Relaxed structures from a DFT study of Ge on Al's site in GaAl7N8 (Cm)

They can include metastable forms and reference structures, such as a clean host or a free molecule. Learned potentials proposed many of the starting structures, and made any amorphous part.

A periodic cell (Al27Ga4GeN32, charge -1), relaxed in DD-RSH-CAM:
64
Lattice="-5.0094 -6.2314 -5.3961 5.0094 -6.2314 5.3961 -5.0098 -6.2314 5.3975" pbc="T T T"
Al -4.989 -7.761 -2.685
N -4.386 -9.337 -1.865
Al -2.494 -9.35 -1.806
N -4.269 -6.279 -1.764
Al -2.392 -6.228 -1.803
Al -2.36 -3.122 -1.802
N -1.957 -12.447 0
N -1.903 -9.365 0.005
N -6.971 -9.316 -0.018
Ga -5.038 -9.317 -0.04
Ga -0.026 -6.252 0.044
Al -4.985 -6.231 -0.013
N -1.958 -6.236 0.043
N -1.909 -3.11 0.049
Al -0.023 -3.089 0.045
N -4.521 -10.939 0.772
Al -7.393 -10.909 0.917
Al -2.627 -10.902 0.886
N 0.747 -10.873 0.88
N -4.396 -7.758 0.928
Al -2.503 -7.809 0.916
N 0.613 -7.845 0.938
Al -2.509 -4.67 0.917
N 0.617 -4.639 0.922
N 0.61 -1.566 0.94
N -6.907 -14.051 2.681
Al -5.032 -14.062 2.697
N -1.896 -13.996 2.711
N -6.795 -10.911 2.705
Al -4.762 -10.909 2.699
N -2.798 -10.889 2.694
Ge -0.008 -10.907 2.706
N -1.895 -7.817 2.713
Al 0.02 -7.824 2.708
Al -5.032 -7.746 2.702
N -1.897 -4.668 2.71
Al 0.005 -4.672 2.7
N -4.418 -15.604 3.589
Al -2.517 -15.569 3.59
N -4.499 -12.587 3.632
Al -2.602 -12.46 3.596
Al -2.635 -9.331 3.604
N 0.766 -9.314 3.584
N -4.385 -6.208 3.554
Al -2.492 -6.237 3.592
N 0.588 -6.246 3.569
Al 2.489 -6.23 3.588
N -4.539 -9.223 3.674
Ga -4.998 -18.673 5.403
Al -4.986 -15.598 5.403
N -1.901 -12.456 5.376
N -1.955 -9.35 5.376
Ga 0.011 -9.349 5.371
N -1.912 -6.266 5.38
Al -0.027 -6.259 5.358
Al -2.507 -14.009 6.295
Al -2.499 -10.906 6.284
N 0.605 -10.935 6.315
Al -2.509 -7.796 6.297
N 0.61 -7.757 6.317
Al 2.504 -7.774 6.312
N -1.899 -13.984 8.077
N -1.907 -10.91 8.089
Al -0.006 -10.908 8.091

A periodic cell (Al27Ga4GeN32, charge -2, net moment 1 μB), relaxed in DD-RSH-CAM:
64
Lattice="-5.0094 -6.2314 -5.3961 5.0094 -6.2314 5.3961 -5.0098 -6.2314 5.3975" pbc="T T T"
Al -5.011 -7.733 -2.712
N -4.39 -9.337 -1.883
Al -2.498 -9.35 -1.818
Al -2.358 -6.243 -1.792
Al -2.383 -3.115 -1.805
N -4.194 -6.386 -1.697
Ga -5.026 -9.316 -0.055
N -1.901 -9.373 -0.002
N -6.959 -9.325 -0.022
Ga 0.003 -6.255 0.035
Al -4.966 -6.235 -0.009
N -1.887 -3.125 0.049
Al -0.005 -3.098 0.036
Ga -0.014 -12.441 0.07
N -1.923 -6.243 0.053
N -4.519 -10.944 0.761
Al -7.404 -10.908 0.927
Al -2.627 -10.925 0.858
N 0.749 -10.855 0.876
N -4.384 -7.769 0.94
Al -2.494 -7.814 0.917
N 0.625 -7.842 0.93
Al -2.499 -4.679 0.915
N 0.631 -4.645 0.916
N 0.638 -1.593 0.928
N -6.877 -14.061 2.679
Al -5.008 -14.068 2.693
N -1.929 -14.047 2.704
Ge -0.135 -11.172 2.693
N -6.784 -10.913 2.71
Al -4.753 -10.903 2.688
N -2.78 -10.873 2.666
N -1.891 -7.815 2.711
Al 0.033 -7.827 2.71
Al -5.018 -7.749 2.711
N -1.899 -4.683 2.71
Al 0.004 -4.666 2.691
N -4.423 -15.614 3.597
Al -2.525 -15.593 3.593
N -4.473 -12.579 3.618
Al -2.564 -12.462 3.557
Al -2.607 -9.336 3.603
N 0.8 -9.212 3.615
N -4.39 -6.215 3.577
Al -2.5 -6.245 3.6
N 0.58 -6.225 3.552
Al 2.478 -6.248 3.563
N -4.518 -9.231 3.67
Ga 0.02 -9.372 5.325
Al -0.02 -6.269 5.347
Al -4.98 -15.603 5.414
N -1.89 -12.465 5.361
N -1.95 -9.355 5.378
N -1.907 -6.267 5.384
N 3.022 -6.24 5.36
Al -2.496 -14.017 6.283
Al -2.486 -10.912 6.273
N 0.619 -10.941 6.326
Al -2.492 -7.804 6.299
N 0.604 -7.765 6.317
Al 2.491 -7.794 6.296
N -1.876 -13.986 8.053
N -1.904 -10.916 8.08
Al -0.003 -10.921 8.1

A periodic cell (Al27Ga4GeN32, charge -3), relaxed in DD-RSH-CAM:
64
Lattice="-5.0094 -6.2314 -5.3961 5.0094 -6.2314 5.3961 -5.0098 -6.2314 5.3975" pbc="T T T"
Al -5.06 -7.666 -2.739
N -4.41 -9.311 -1.901
Al -2.519 -9.344 -1.829
Al -2.365 -6.242 -1.781
Al -2.35 -3.081 -1.789
N -4.169 -6.438 -1.65
Ga -5.029 -9.308 -0.072
N -1.912 -9.378 -0.008
Al 0.02 -9.376 0.03
N -6.962 -9.334 -0.027
Ga 0.015 -6.253 0.039
Al -4.954 -6.235 -0.006
Al 0.024 -3.104 0.032
Ga -0.045 -12.449 0.124
N -1.907 -6.246 0.064
N -1.844 -3.146 0.064
N -4.528 -10.937 0.755
Al -2.643 -10.942 0.832
Al -7.42 -10.907 0.938
N 0.741 -10.852 0.864
N -4.372 -7.774 0.944
Al -2.491 -7.817 0.915
N 0.631 -7.841 0.933
Al -2.494 -4.682 0.917
N 0.646 -4.648 0.913
N 0.66 -1.609 0.921
N -2.77 -10.892 2.639
N -6.875 -14.059 2.685
Al -5.01 -14.068 2.706
N -1.985 -14.108 2.687
Ge -0.236 -11.289 2.662
N -6.789 -10.907 2.719
Al -4.751 -10.905 2.682
Al -4.993 -7.75 2.713
N -1.887 -7.816 2.711
Al 0.042 -7.794 2.723
N -1.911 -4.696 2.712
Al -0.009 -4.632 2.68
Al -2.553 -12.497 3.517
Al 2.452 -6.274 3.546
N 0.56 -6.161 3.536
N -4.443 -15.622 3.611
Al -2.55 -15.619 3.594
N -4.469 -12.575 3.624
Al -2.557 -9.366 3.586
Al -2.507 -6.253 3.609
N -4.393 -6.221 3.591
N -4.493 -9.245 3.661
N 0.94 -8.911 3.772
N -1.883 -12.471 5.339
Ga 0.023 -9.383 5.297
Al -0.017 -6.273 5.34
N 2.991 -6.26 5.336
N -1.945 -9.362 5.377
N -1.907 -6.266 5.389
Al -2.487 -14.021 6.272
Al -2.476 -10.92 6.267
N 0.623 -10.941 6.333
Al -2.482 -7.809 6.301
Al 2.453 -7.823 6.27
N 0.577 -7.752 6.35
N -1.833 -13.972 8.018
N -1.912 -10.92 8.077
Al -0.012 -10.931 8.11

A periodic cell (Al27Ga4GeN32, net moment 1 μB), relaxed in DD-RSH-CAM:
64
Lattice="-5.0094 -6.2314 -5.3961 5.0094 -6.2314 5.3961 -5.0098 -6.2314 5.3975" pbc="T T T"
Al -5 -7.838 -2.711
N -4.383 -9.369 -1.841
Al -2.485 -9.35 -1.815
N -4.328 -6.36 -1.803
Al -2.453 -6.263 -1.807
Al -2.425 -3.088 -1.803
N -6.929 -12.457 0.009
Ga -0.014 -12.463 0.023
N -6.985 -9.354 0.006
Ga -5.028 -9.337 -0.01
N -1.91 -9.346 -0.007
Al -0.005 -9.346 0.027
N -1.94 -6.232 0.003
N -1.887 -3.114 0.009
Al -7.514 -10.909 0.935
N -4.432 -10.934 0.897
Al -2.549 -10.902 0.855
Al -2.508 -7.788 0.898
N 0.614 -7.814 0.916
N -4.4 -7.745 0.914
Al -2.492 -4.671 0.903
N 0.62 -4.642 0.914
N 0.615 -1.595 0.914
N 0.577 -10.873 1.03
N -2.025 -10.899 2.644
N -6.879 -14.04 2.683
Al -4.995 -14.038 2.694
N -1.897 -14.028 2.698
N -6.898 -10.91 2.715
Al -4.992 -10.908 2.689
Al -4.995 -7.766 2.693
N -1.899 -7.79 2.698
Al 0.007 -7.745 2.686
N -1.896 -4.67 2.7
Al 0.005 -4.672 2.695
Ge -0.047 -10.897 2.877
N -4.399 -12.474 3.549
N -4.415 -15.591 3.62
Al -2.514 -15.585 3.597
Al -2.513 -12.473 3.586
N -4.435 -9.336 3.588
Al -2.541 -9.335 3.586
N 0.712 -9.224 3.556
N -4.382 -6.22 3.584
Al -2.488 -6.225 3.599
N 0.591 -6.212 3.593
Al 2.498 -6.23 3.578
Ga -5.005 -12.46 5.389
N -1.91 -12.468 5.381
Al 0.006 -12.441 5.37
Ga -0.004 -9.365 5.37
Al -4.998 -9.349 5.395
N -1.964 -9.342 5.379
Al -0.008 -6.237 5.392
N 3.046 -6.233 5.383
Al -2.501 -14.015 6.298
Al -2.494 -10.908 6.287
N 0.629 -10.934 6.325
Al -2.5 -7.79 6.298
N 0.61 -7.766 6.311
Al 2.502 -7.794 6.294
N -1.87 -13.996 8.08
N -1.893 -10.909 8.085
Al 0.008 -10.908 8.1
